Relaxed structures from a DFT study of Ga on Si's site at the Si core of the basal 90° Shockley partial in SiC (P63mc)

They can include metastable forms and reference structures, such as a clean host or a free molecule. Learned potentials proposed many of the starting structures, and made any amorphous part.

The defect in the dipole's cell (C448GaSi447, charge -1), relaxed in r2SCAN:
896
Lattice="19.5527 -20.1928 -1.5565 17.7566 20.1928 1.5522 0 0 12.3107" pbc="T T T"
Si 8.974 -2.387 -0.185
C 8.889 -5.503 -0.063
C 17.582 -17.964 -0.015
Si 19.369 -17.342 -0.009
C 19.456 -15.448 -0.011
Si 15.932 -14.799 -0.012
Si 21.242 -14.824 -0.012
C 15.972 -12.904 -0.013
C 21.284 -12.92 -0.013
Si 14.206 -12.271 -0.011
Si 19.511 -12.288 -0.012
Si 24.853 -12.309 -0.02
C 14.206 -10.396 -0.015
C 19.521 -10.395 -0.011
C 24.866 -10.398 -0.014
Si 12.428 -9.791 -0.014
Si 17.742 -9.766 -0.011
Si 23.084 -9.755 -0.012
Si 28.433 -9.76 -0.016
C 12.412 -7.914 -0.019
C 17.721 -7.872 -0.01
C 23.076 -7.844 -0.009
C 28.442 -7.833 -0.009
Si 8.883 -7.354 -0.035
Si 14.171 -7.283 -0.012
Si 19.49 -7.24 -0.009
Si 24.858 -7.196 -0.008
Si 30.235 -7.205 -0.017
C 14.13 -5.405 -0.009
C 19.437 -5.35 -0.007
C 24.83 -5.286 -0.003
C 30.262 -5.292 -0.021
Si 10.644 -4.888 -0.019
Si 5.408 -4.812 -0.021
Si 15.875 -4.748 -0.006
Si 21.203 -4.705 -0.008
Si 32.084 -4.691 -0.011
Si 26.62 -4.616 0.032
C 10.653 -3.056 -0.009
C 5.491 -2.926 -0.019
C 15.774 -2.857 0.001
C 21.086 -2.81 -0.01
C 32.169 -2.791 -0.017
Si 13.989 -2.254 0.003
Si 3.79 -2.238 0.01
Si 19.267 -2.197 -0.005
Si 24.644 -2.111 0.013
Si 30.38 -2.113 -0.034
C 13.784 -0.366 0.027
C 19.055 -0.312 -0.002
C 36.013 -0.303 -0.006
C 26.565 -2.685 0.092
C 4.056 -0.345 0.071
Si 5.932 0.243 0.122
Si 11.991 0.228 0.071
Si 27.175 0.543 0.376
Si 9.406 0.204 1.201
C 8.072 -3.027 1.362
Si 25.081 0.545 1.406
C 8.968 2.095 1.413
C 20.234 -17.98 1.532
C 22.121 -15.465 1.529
C 16.807 -15.432 1.526
Si 23.919 -14.851 1.521
Si 18.581 -14.809 1.526
C 13.338 -12.865 1.528
C 18.624 -12.911 1.526
C 23.954 -12.939 1.521
Si 16.854 -12.283 1.526
Si 22.178 -12.295 1.525
C 11.549 -10.409 1.526
C 16.86 -10.397 1.526
C 22.191 -10.394 1.527
C 27.54 -10.409 1.523
Si 9.773 -9.808 1.523
Si 15.083 -9.776 1.527
Si 20.408 -9.761 1.528
Si 25.76 -9.753 1.525
C 9.764 -7.941 1.511
C 15.064 -7.891 1.525
C 20.392 -7.861 1.53
C 25.762 -7.832 1.53
Si 11.529 -7.326 1.526
Si 16.824 -7.256 1.529
Si 22.168 -7.224 1.53
Si 27.55 -7.186 1.535
C 6.256 -5.455 1.516
C 11.509 -5.463 1.529
C 16.773 -5.37 1.532
C 22.12 -5.33 1.532
C 27.558 -5.269 1.547
Si 8.029 -4.877 1.457
Si 13.242 -4.787 1.529
Si 18.528 -4.725 1.532
Si 23.894 -4.673 1.534
Si 29.387 -4.655 1.533
C 2.89 -2.871 1.541
C 13.168 -2.896 1.541
C 18.413 -2.832 1.535
C 23.776 -2.78 1.537
C 29.459 -2.763 1.532
Si 6.373 -2.358 1.526
Si 11.396 -2.311 1.526
Si 16.611 -2.216 1.541
Si 21.941 -2.172 1.533
Si 33.117 -2.171 1.527
C 21.691 -0.291 1.531
C 33.36 -0.281 1.5
Si 19.894 0.329 1.54
Si 35.159 0.338 1.524
Si 29.939 0.396 1.507
C 14.381 2.178 1.55
C 19.721 2.221 1.542
C 30.133 2.239 1.466
C 24.889 2.393 1.54
Si 5.182 2.797 1.544
Si 10.752 2.757 1.515
Si 16.153 2.821 1.546
Si 21.467 2.865 1.539
Si 31.853 2.882 1.531
C 5.25 4.697 1.535
C 10.688 4.659 1.53
C 16.066 4.712 1.542
C 21.393 4.751 1.545
C 31.919 4.778 1.543
Si 7.056 5.308 1.508
Si 12.469 5.315 1.539
Si 17.838 5.355 1.543
C 7.078 7.23 1.526
C 12.443 7.226 1.54
C 17.797 7.251 1.543
C 23.117 7.284 1.547
C 28.418 7.341 1.531
Si 10.654 7.854 1.537
Si 16.013 7.87 1.543
Si 21.342 7.887 1.544
Si 26.65 7.919 1.545
C 10.658 9.771 1.542
C 16.006 9.764 1.544
C 21.327 9.766 1.542
C 26.64 9.783 1.538
Si 14.229 10.402 1.544
Si 19.558 10.396 1.543
Si 24.867 10.385 1.54
C 14.252 12.307 1.547
C 19.571 12.287 1.544
C 24.864 12.253 1.535
Si 16.04 12.93 1.546
Si 21.347 12.899 1.542
C 16.097 14.823 1.549
C 21.389 14.781 1.543
Si 17.892 15.45 1.549
Si 27.669 -2.086 1.607
C 11.156 -0.421 1.592
C 1.347 -0.317 1.551
C 16.391 -0.331 1.558
Si 3.152 0.303 1.567
Si 14.57 0.284 1.583
C 3.355 2.194 1.551
Si 26.654 2.982 1.609
C 26.664 4.846 1.573
Si 23.148 5.403 1.551
Si 28.428 5.47 1.554
C 18.007 17.346 1.555
Si 16.257 17.995 1.552
C 28.164 -0.243 1.732
C 6.746 -0.523 1.758
C 8.278 -0.527 2.471
Si 8.809 -2.358 2.905
Si 8.882 -7.341 3.045
C 8.878 -5.479 3.02
Si 10.618 -4.832 3.049
Si 24.686 -2.114 3.045
C 24.408 -0.234 3.002
C 30.816 -0.249 3.016
Si 22.556 0.362 3.05
Si 7.942 2.719 2.971
C 7.955 4.642 3.026
C 17.578 -17.963 3.064
Si 19.366 -17.341 3.068
C 19.454 -15.447 3.066
Si 15.943 -14.785 3.066
Si 21.24 -14.822 3.065
C 15.979 -12.896 3.068
C 21.283 -12.92 3.064
Si 14.209 -12.274 3.067
Si 19.51 -12.288 3.066
Si 24.855 -12.311 3.058
C 14.208 -10.398 3.069
C 19.521 -10.395 3.067
C 24.867 -10.399 3.064
Si 12.431 -9.795 3.064
Si 17.741 -9.767 3.067
Si 23.084 -9.755 3.066
Si 28.433 -9.759 3.064
C 12.418 -7.924 3.059
C 17.72 -7.873 3.068
C 23.077 -7.845 3.068
C 28.442 -7.832 3.074
Si 14.173 -7.284 3.063
Si 19.489 -7.241 3.069
Si 24.859 -7.198 3.068
Si 30.235 -7.205 3.076
C 14.133 -5.405 3.064
C 19.435 -5.351 3.071
C 24.833 -5.289 3.069
C 30.264 -5.292 3.085
Si 5.409 -4.818 3.065
Si 15.875 -4.746 3.071
Si 21.201 -4.706 3.07
Si 32.088 -4.696 3.074
Si 26.624 -4.617 3.076
C 5.497 -2.94 3.073
C 10.575 -2.936 3.056
C 15.771 -2.853 3.078
C 21.081 -2.814 3.071
C 32.184 -2.804 3.079
C 26.574 -2.689 3.078
Si 3.785 -2.248 3.08
Si 13.98 -2.248 3.085
Si 19.265 -2.198 3.074
Si 30.413 -2.104 3.071
C 13.699 -0.366 3.14
C 3.974 -0.349 3.109
C 19.045 -0.314 3.073
C 36.002 -0.302 3.074
Si 5.766 0.24 3.146
Si 0.503 0.322 3.093
Si 17.247 0.311 3.086
Si 32.556 0.365 3.052
C 6.07 2.131 3.067
C 11.662 2.12 3.086
C 17.068 2.205 3.082
C 22.348 2.248 3.081
C 27.417 2.323 3.143
C 32.71 2.256 3.075
Si 2.487 2.831 3.092
Si 13.453 2.782 3.089
Si 18.824 2.844 3.079
Si 24.069 2.929 3.102
Si 34.479 2.87 3.076
Ga 29.282 3.008 3.08
C 13.376 4.681 3.08
C 18.739 4.731 3.081
C 24.028 4.803 3.101
C 29.296 4.965 3.084
Si 9.759 5.279 3.064
Si 15.157 5.335 3.082
Si 20.5 5.374 3.082
Si 25.787 5.443 3.107
Si 31.06 5.447 3.081
C 9.758 7.207 3.075
C 15.121 7.238 3.082
C 20.461 7.263 3.082
C 25.769 7.314 3.091
Si 7.978 7.864 3.069
Si 13.333 7.86 3.081
Si 18.683 7.878 3.082
Si 23.996 7.903 3.086
Si 29.309 7.911 3.082
C 13.332 9.766 3.083
C 18.671 9.765 3.082
C 23.982 9.772 3.08
Si 11.553 10.419 3.081
Si 16.898 10.399 3.082
Si 22.211 10.39 3.081
C 11.569 12.341 3.085
C 16.918 12.297 3.084
C 22.216 12.271 3.08
Si 18.699 12.918 3.084
Si 23.989 12.869 3.073
Si 13.367 12.951 3.084
C 13.413 14.848 3.086
C 18.754 14.808 3.087
Si 20.539 15.428 3.085
Si 15.222 15.468 3.087
C 15.33 17.365 3.088
Si 18.912 17.98 3.094
Si 11.821 0.219 3.187
Si 27.867 0.573 3.445
Si 8.34 0.213 4.293
C 8.058 -3.007 4.496
Si 29.969 0.546 4.485
C 8.796 2.081 4.502
C 20.234 -17.978 4.606
Si 22.038 -17.359 4.61
C 22.12 -15.464 4.603
C 16.807 -15.434 4.606
Si 18.582 -14.81 4.606
Si 23.919 -14.849 4.596
C 13.321 -12.887 4.605
C 18.624 -12.912 4.606
C 23.954 -12.938 4.597
Si 16.855 -12.282 4.606
Si 22.178 -12.295 4.602
C 11.551 -10.404 4.605
C 16.86 -10.396 4.607
C 22.191 -10.394 4.604
C 27.539 -10.41 4.6
Si 9.773 -9.808 4.598
Si 15.084 -9.773 4.606
Si 20.409 -9.76 4.605
Si 25.76 -9.753 4.603
C 9.765 -7.943 4.584
C 15.063 -7.888 4.605
C 20.394 -7.859 4.607
C 25.761 -7.83 4.608
Si 11.529 -7.324 4.589
Si 16.824 -7.256 4.607
Si 22.17 -7.221 4.607
Si 27.545 -7.177 4.613
C 6.257 -5.461 4.597
C 11.507 -5.457 4.582
C 16.772 -5.37 4.609
C 22.126 -5.324 4.609
C 27.535 -5.246 4.626
Si 8.021 -4.868 4.556
Si 13.248 -4.798 4.603
Si 18.527 -4.725 4.61
Si 23.905 -4.666 4.607
Si 29.34 -4.602 4.609
C 2.892 -2.865 4.621
C 13.182 -2.917 4.613
C 18.412 -2.833 4.613
C 23.81 -2.765 4.599
C 29.339 -2.635 4.607
Si 11.415 -2.365 4.626
Si 6.377 -2.299 4.609
Si 16.612 -2.217 4.617
Si 21.952 -2.17 4.604
Si 33.128 -2.172 4.609
C 1.361 -0.317 4.64
C 16.405 -0.331 4.624
C 21.692 -0.291 4.581
C 33.362 -0.283 4.606
Si 14.596 0.286 4.64
Si 19.892 0.329 4.602
Si 35.157 0.339 4.616
Si 25.12 0.391 4.602
C 3.37 2.189 4.634
C 14.397 2.18 4.623
C 19.716 2.221 4.617
C 24.934 2.287 4.646
Si 10.683 2.684 4.598
Si 5.202 2.782 4.627
Si 16.161 2.824 4.621
Si 21.46 2.865 4.618
Si 31.888 2.928 4.628
C 10.655 4.619 4.61
C 5.257 4.688 4.615
C 16.071 4.714 4.62
C 21.39 4.752 4.621
C 26.661 4.833 4.648
C 31.939 4.809 4.618
Si 7.063 5.295 4.588
Si 12.452 5.295 4.616
Si 17.84 5.356 4.62
Si 23.141 5.416 4.627
Si 28.428 5.459 4.624
C 7.08 7.222 4.604
C 12.435 7.215 4.618
C 17.798 7.252 4.621
C 23.113 7.292 4.624
C 28.418 7.334 4.634
Si 10.652 7.855 4.614
Si 16.014 7.87 4.62
Si 21.34 7.89 4.622
Si 26.65 7.918 4.628
C 10.657 9.772 4.619
C 16.007 9.765 4.621
C 21.326 9.768 4.62
C 26.64 9.781 4.616
Si 14.23 10.404 4.621
Si 19.557 10.397 4.621
Si 24.868 10.386 4.617
C 14.251 12.31 4.623
C 19.57 12.287 4.622
C 24.865 12.258 4.612
Si 16.04 12.931 4.623
Si 21.346 12.898 4.62
C 16.096 14.824 4.625
C 21.388 14.779 4.621
Si 17.891 15.452 4.626
C 18.005 17.349 4.632
Si 16.253 17.996 4.629
Si 27.378 -2.063 4.677
C 6.595 -0.403 4.687
Si 3.18 0.298 4.666
C 30.182 2.352 4.703
Si 26.657 2.964 4.666
C 11.025 -0.534 4.836
C 26.889 -0.244 4.804
C 9.483 -0.555 5.513
Si 8.974 -2.387 5.97
C 17.59 -17.965 6.144
Si 19.374 -17.342 6.147
C 19.458 -15.448 6.145
Si 15.936 -14.798 6.143
Si 21.243 -14.823 6.144
C 15.97 -12.905 6.144
C 21.285 -12.92 6.142
Si 14.203 -12.277 6.142
Si 19.512 -12.288 6.143
Si 24.853 -12.309 6.135
C 14.205 -10.4 6.143
C 19.522 -10.395 6.144
C 24.866 -10.398 6.141
Si 12.429 -9.789 6.142
Si 17.742 -9.766 6.144
Si 23.084 -9.755 6.143
Si 28.433 -9.76 6.14
C 12.412 -7.914 6.137
C 17.721 -7.872 6.145
C 23.076 -7.845 6.146
C 28.442 -7.833 6.147
Si 8.883 -7.354 6.12
Si 14.172 -7.282 6.144
Si 19.49 -7.24 6.146
Si 24.858 -7.197 6.147
Si 30.235 -7.205 6.139
C 8.889 -5.503 6.092
C 14.13 -5.404 6.147
C 19.437 -5.35 6.148
C 30.262 -5.292 6.135
Si 10.644 -4.887 6.136
Si 5.409 -4.812 6.134
Si 15.875 -4.748 6.149
Si 21.203 -4.705 6.147
Si 32.083 -4.691 6.144
C 10.653 -3.056 6.146
C 5.491 -2.926 6.136
C 21.086 -2.81 6.145
C 32.168 -2.79 6.139
Si 30.379 -2.111 6.13
C 24.23 -0.261 6.106
C 36.014 -0.304 6.148
C 30.649 -0.235 6.088
Si 22.489 0.352 6.131
Si 32.496 0.372 6.126
C 11.688 2.121 6.141
Si 7.953 2.722 6.09
C 7.958 4.645 6.125
Si 9.759 5.283 6.144
Si 7.978 7.863 6.146
C 24.829 -5.287 6.153
Si 26.62 -4.618 6.188
C 15.774 -2.856 6.156
C 26.564 -2.69 6.25
Si 13.989 -2.254 6.158
Si 3.79 -2.238 6.166
Si 19.267 -2.197 6.15
Si 24.644 -2.113 6.168
C 13.784 -0.366 6.182
C 4.056 -0.345 6.226
C 19.055 -0.312 6.153
Si 11.991 0.228 6.226
Si 0.499 0.323 6.166
Si 17.241 0.311 6.166
C 6.1 2.14 6.183
C 17.065 2.204 6.163
C 22.334 2.247 6.157
C 32.72 2.255 6.164
C 27.511 2.353 6.225
Si 13.465 2.794 6.153
Si 18.823 2.841 6.159
Si 24.056 2.934 6.159
Si 29.276 2.938 6.175
Si 34.487 2.866 6.162
C 13.381 4.688 6.155
C 18.739 4.729 6.16
C 24.023 4.805 6.161
C 29.29 4.821 6.167
Si 15.16 5.338 6.156
Si 20.5 5.373 6.161
Si 25.784 5.439 6.177
Si 31.058 5.421 6.155
C 9.759 7.21 6.152
C 15.123 7.239 6.158
C 20.461 7.263 6.161
C 25.766 7.311 6.168
Si 13.334 7.859 6.156
Si 18.683 7.878 6.16
Si 23.994 7.902 6.163
Si 29.308 7.923 6.161
C 13.333 9.764 6.158
C 18.671 9.765 6.16
C 23.982 9.771 6.157
Si 11.555 10.414 6.159
Si 16.898 10.399 6.16
Si 22.211 10.39 6.158
C 11.575 12.33 6.163
C 16.918 12.297 6.162
C 22.216 12.27 6.158
Si 13.369 12.948 6.164
Si 18.699 12.919 6.161
Si 23.991 12.866 6.153
C 13.419 14.845 6.167
C 18.754 14.809 6.164
Si 20.539 15.43 6.163
Si 15.225 15.467 6.166
C 15.337 17.363 6.169
Si 18.914 17.981 6.174
Si 5.932 0.243 6.277
Si 27.171 0.537 6.523
Si 9.406 0.204 7.357
C 8.072 -3.027 7.518
Si 8.029 -4.877 7.612
Si 25.08 0.536 7.559
C 8.968 2.095 7.568
C 20.239 -17.98 7.688
C 22.122 -15.465 7.684
C 16.808 -15.432 7.682
Si 23.92 -14.851 7.677
Si 18.583 -14.809 7.682
C 13.325 -12.882 7.683
C 18.624 -12.912 7.682
C 23.954 -12.939 7.676
Si 16.855 -12.283 7.681
Si 22.178 -12.295 7.68
C 11.549 -10.409 7.681
C 16.861 -10.397 7.682
C 22.192 -10.394 7.682
C 27.54 -10.409 7.678
Si 9.773 -9.809 7.679
Si 15.084 -9.777 7.682
Si 20.408 -9.761 7.683
Si 25.76 -9.754 7.68
C 9.765 -7.942 7.666
C 15.064 -7.892 7.681
C 20.392 -7.861 7.685
C 25.762 -7.833 7.685
Si 11.53 -7.325 7.681
Si 16.825 -7.256 7.684
Si 22.168 -7.224 7.685
Si 27.549 -7.188 7.69
C 6.256 -5.456 7.671
C 11.509 -5.463 7.684
C 16.773 -5.37 7.687
C 22.119 -5.33 7.687
C 27.557 -5.271 7.703
Si 13.242 -4.787 7.685
Si 18.528 -4.725 7.687
Si 23.893 -4.674 7.689
Si 29.386 -4.657 7.689
C 2.89 -2.871 7.696
C 13.168 -2.896 7.697
C 18.413 -2.832 7.69
C 23.775 -2.781 7.692
C 29.456 -2.765 7.69
Si 6.373 -2.358 7.681
Si 11.396 -2.311 7.681
Si 16.611 -2.216 7.697
Si 21.94 -2.173 7.689
Si 33.119 -2.173 7.682
C 11.156 -0.421 7.747
C 1.347 -0.317 7.705
C 16.391 -0.331 7.714
C 21.69 -0.292 7.687
C 33.366 -0.284 7.656
Si 3.153 0.303 7.722
Si 14.57 0.284 7.738
Si 19.893 0.329 7.696
Si 35.163 0.337 7.679
Si 29.929 0.393 7.678
C 3.356 2.194 7.705
C 14.38 2.178 7.705
C 19.719 2.221 7.699
C 30.082 2.286 7.723
C 24.906 2.388 7.708
Si 5.183 2.797 7.699
Si 10.752 2.757 7.67
Si 16.152 2.821 7.701
Si 21.464 2.866 7.697
Si 31.858 2.89 7.697
C 5.25 4.698 7.69
C 10.688 4.659 7.686
C 16.066 4.712 7.697
C 21.392 4.751 7.701
C 26.662 4.848 7.728
C 31.92 4.779 7.697
Si 7.056 5.308 7.663
Si 12.469 5.315 7.694
Si 17.837 5.355 7.698
Si 23.146 5.405 7.706
Si 28.427 5.455 7.699
C 7.078 7.23 7.682
C 12.443 7.226 7.696
C 17.796 7.251 7.698
C 23.115 7.285 7.703
C 28.424 7.324 7.699
Si 10.654 7.854 7.693
Si 16.012 7.87 7.698
Si 21.341 7.887 7.7
Si 26.65 7.913 7.703
C 10.658 9.771 7.697
C 16.006 9.764 7.699
C 21.327 9.766 7.698
C 26.643 9.778 7.693
Si 14.229 10.402 7.699
Si 19.558 10.396 7.698
Si 24.868 10.382 7.695
C 14.252 12.307 7.702
C 19.571 12.287 7.7
C 24.865 12.252 7.69
Si 16.04 12.93 7.701
Si 21.347 12.899 7.697
C 16.097 14.823 7.704
C 21.389 14.781 7.698
Si 17.892 15.45 7.704
C 18.007 17.346 7.71
Si 16.257 17.995 7.707
Si 27.664 -2.092 7.763
Si 26.663 2.99 7.753
C 6.746 -0.522 7.913
C 28.156 -0.242 7.893
C 8.278 -0.527 8.627
Si 8.809 -2.358 9.061
Si 7.942 2.719 9.127
C 17.585 -17.964 9.217
Si 19.37 -17.341 9.222
C 19.455 -15.447 9.221
Si 15.947 -14.784 9.222
Si 21.241 -14.822 9.221
C 15.977 -12.897 9.222
C 21.283 -12.92 9.219
Si 14.206 -12.279 9.224
Si 19.51 -12.288 9.221
Si 24.855 -12.311 9.213
C 14.207 -10.403 9.221
C 19.521 -10.395 9.222
C 24.867 -10.399 9.219
Si 12.432 -9.794 9.219
Si 17.741 -9.767 9.222
Si 23.084 -9.756 9.221
Si 28.433 -9.76 9.22
C 12.419 -7.924 9.214
C 17.72 -7.873 9.223
C 23.077 -7.845 9.223
C 28.442 -7.833 9.23
Si 8.883 -7.341 9.2
Si 14.174 -7.283 9.218
Si 19.489 -7.241 9.224
Si 24.859 -7.198 9.224
Si 30.235 -7.206 9.231
C 8.878 -5.479 9.175
C 14.133 -5.405 9.219
C 19.435 -5.351 9.226
C 24.832 -5.29 9.225
C 30.264 -5.293 9.24
Si 5.409 -4.818 9.22
Si 10.618 -4.832 9.205
Si 15.875 -4.746 9.226
Si 21.2 -4.707 9.226
Si 32.089 -4.698 9.23
Si 26.623 -4.619 9.232
C 5.497 -2.94 9.228
C 10.575 -2.936 9.211
C 15.771 -2.852 9.233
C 21.08 -2.815 9.227
C 32.186 -2.806 9.234
C 26.572 -2.689 9.235
Si 3.785 -2.248 9.236
Si 13.98 -2.248 9.241
Si 19.264 -2.198 9.23
Si 24.684 -2.117 9.201
Si 30.414 -2.112 9.225
C 19.044 -0.315 9.229
C 30.822 -0.254 9.168
C 36.006 -0.303 9.23
C 24.408 -0.236 9.158
Si 0.506 0.322 9.248
Si 17.247 0.311 9.241
Si 22.555 0.361 9.205
Si 32.565 0.36 9.206
C 6.07 2.131 9.222
C 11.662 2.12 9.241
C 17.066 2.204 9.237
C 22.35 2.248 9.237
C 32.716 2.254 9.23
Si 2.49 2.831 9.248
Si 13.452 2.782 9.245
Si 18.822 2.844 9.234
Si 34.488 2.869 9.23
Si 29.278 2.996 9.245
C 7.955 4.642 9.181
C 13.376 4.681 9.236
C 18.738 4.731 9.236
C 29.298 4.851 9.237
Si 9.759 5.279 9.22
Si 15.157 5.335 9.237
Si 20.499 5.375 9.238
Si 31.068 5.433 9.236
C 9.758 7.207 9.23
C 15.121 7.238 9.237
C 20.46 7.264 9.238
C 25.767 7.312 9.246
Si 7.978 7.863 9.224
Si 13.333 7.86 9.237
Si 18.682 7.878 9.237
Si 23.994 7.903 9.241
Si 29.309 7.916 9.237
C 13.332 9.766 9.238
C 18.671 9.766 9.237
C 23.982 9.771 9.235
Si 11.553 10.419 9.237
Si 16.898 10.399 9.238
Si 22.211 10.39 9.236
C 11.569 12.341 9.24
C 16.918 12.297 9.239
C 22.216 12.271 9.235
Si 18.699 12.918 9.239
Si 23.99 12.868 9.229
Si 13.367 12.95 9.239
C 13.414 14.848 9.241
C 18.754 14.808 9.242
Si 20.539 15.428 9.24
Si 15.223 15.467 9.242
C 15.332 17.364 9.244
Si 18.912 17.98 9.249
C 13.699 -0.366 9.295
C 3.974 -0.349 9.265
Si 5.766 0.24 9.301
Si 11.821 0.219 9.342
C 27.523 2.377 9.303
Si 24.07 2.93 9.257
C 24.027 4.803 9.256
Si 25.783 5.444 9.262
Si 27.877 0.566 9.599
Si 8.34 0.213 10.448
Si 29.974 0.539 10.626
C 9.765 -7.943 10.739
Si 11.529 -7.323 10.744
C 11.507 -5.457 10.737
Si 8.021 -4.868 10.711
C 8.058 -3.007 10.651
C 21.692 -0.292 10.736
C 8.796 2.081 10.658
Si 7.064 5.295 10.743
C 20.234 -17.978 10.762
Si 22.038 -17.359 10.766
C 22.12 -15.464 10.758
C 16.807 -15.434 10.76
Si 18.582 -14.81 10.762
Si 23.919 -14.849 10.752
C 13.321 -12.887 10.763
C 18.624 -12.912 10.76
C 23.954 -12.938 10.752
Si 16.855 -12.283 10.762
Si 22.178 -12.295 10.757
C 11.551 -10.404 10.756
C 16.86 -10.396 10.761
C 22.191 -10.394 10.76
C 27.539 -10.411 10.755
Si 9.773 -9.808 10.754
Si 15.084 -9.773 10.759
Si 20.409 -9.761 10.761
Si 25.76 -9.753 10.758
C 15.063 -7.888 10.758
C 20.393 -7.859 10.762
C 25.761 -7.83 10.763
Si 16.824 -7.256 10.761
Si 22.17 -7.222 10.763
Si 27.545 -7.178 10.769
C 6.257 -5.461 10.752
C 16.772 -5.37 10.764
C 22.126 -5.325 10.764
C 27.535 -5.246 10.781
Si 13.248 -4.798 10.759
Si 18.527 -4.725 10.765
Si 23.905 -4.666 10.763
Si 29.34 -4.605 10.764
C 2.893 -2.865 10.776
C 13.182 -2.917 10.768
C 18.411 -2.833 10.769
C 23.809 -2.765 10.755
C 29.338 -2.638 10.759
Si 11.415 -2.365 10.781
Si 6.377 -2.299 10.764
Si 16.612 -2.217 10.772
Si 21.952 -2.171 10.759
Si 33.13 -2.174 10.764
Si 27.38 -2.061 10.83
C 6.594 -0.403 10.843
C 1.362 -0.317 10.796
C 16.404 -0.331 10.779
C 33.367 -0.285 10.759
Si 3.18 0.298 10.822
Si 14.595 0.286 10.796
Si 19.892 0.329 10.757
Si 35.161 0.338 10.771
Si 25.12 0.389 10.757
C 3.371 2.189 10.79
C 14.396 2.18 10.778
C 19.715 2.221 10.771
C 24.954 2.287 10.787
C 30.143 2.39 10.761
Si 10.683 2.684 10.754
Si 5.203 2.782 10.783
Si 16.16 2.824 10.776
Si 21.458 2.866 10.771
Si 31.893 2.934 10.771
Si 26.67 2.973 10.834
C 10.655 4.619 10.765
C 5.257 4.688 10.77
C 16.07 4.714 10.775
C 21.39 4.752 10.775
C 26.66 4.835 10.804
C 31.941 4.809 10.773
Si 12.452 5.295 10.771
Si 17.84 5.357 10.775
Si 23.14 5.418 10.782
Si 28.427 5.444 10.79
C 7.08 7.222 10.759
C 12.435 7.215 10.773
C 17.798 7.252 10.776
C 23.111 7.293 10.779
C 28.425 7.317 10.777
Si 10.652 7.854 10.77
Si 16.014 7.87 10.775
Si 21.339 7.891 10.777
Si 26.651 7.912 10.782
C 10.657 9.771 10.774
C 16.007 9.765 10.776
C 21.326 9.768 10.775
C 26.643 9.775 10.771
Si 14.23 10.404 10.776
Si 19.557 10.397 10.776
Si 24.869 10.384 10.772
C 14.252 12.309 10.778
C 19.57 12.287 10.777
C 24.866 12.256 10.767
Si 16.04 12.93 10.778
Si 21.346 12.898 10.775
C 16.097 14.824 10.78
C 21.388 14.779 10.777
Si 17.892 15.451 10.781
C 18.007 17.349 10.787
Si 16.255 17.995 10.785
C 11.025 -0.534 10.991
C 26.893 -0.232 10.955
C 9.483 -0.555 11.668
C 30.652 -0.238 12.22
Si 7.953 2.722 12.246
C 24.233 -0.26 12.261
Si 0.499 0.323 12.322
Si 17.241 0.311 12.321
Si 22.491 0.353 12.285
Si 32.497 0.372 12.275
C 6.1 2.14 12.339
C 11.688 2.121 12.297
C 17.065 2.204 12.318
C 22.335 2.247 12.303
C 32.719 2.256 12.299
Si 13.465 2.794 12.308
Si 18.824 2.841 12.314
Si 24.057 2.936 12.306
Si 29.279 2.936 12.324
Si 34.487 2.867 12.308
C 7.958 4.645 12.281
C 13.381 4.688 12.311
C 18.739 4.729 12.315
C 24.023 4.806 12.312
C 29.292 4.819 12.325
Si 9.759 5.283 12.299
Si 15.16 5.338 12.312
Si 20.5 5.373 12.316
Si 25.784 5.44 12.34
Si 31.059 5.422 12.318
C 9.759 7.21 12.307
C 15.123 7.239 12.313
C 20.461 7.263 12.316
C 25.766 7.311 12.321
Si 7.978 7.863 12.302
Si 13.334 7.859 12.311
Si 18.683 7.878 12.315
Si 23.994 7.902 12.318
Si 29.308 7.923 12.313
C 13.333 9.764 12.313
C 18.671 9.765 12.315
C 23.982 9.771 12.312
Si 11.555 10.414 12.314
Si 16.898 10.399 12.316
Si 22.211 10.39 12.314
C 11.575 12.329 12.318
C 16.918 12.297 12.317
C 22.216 12.27 12.313
Si 13.369 12.948 12.319
Si 18.699 12.919 12.317
Si 23.991 12.866 12.308
C 13.419 14.844 12.322
C 18.754 14.809 12.319
Si 20.539 15.43 12.318
Si 15.226 15.466 12.321
C 15.338 17.362 12.324
Si 18.914 17.98 12.33
C 27.513 2.357 12.382
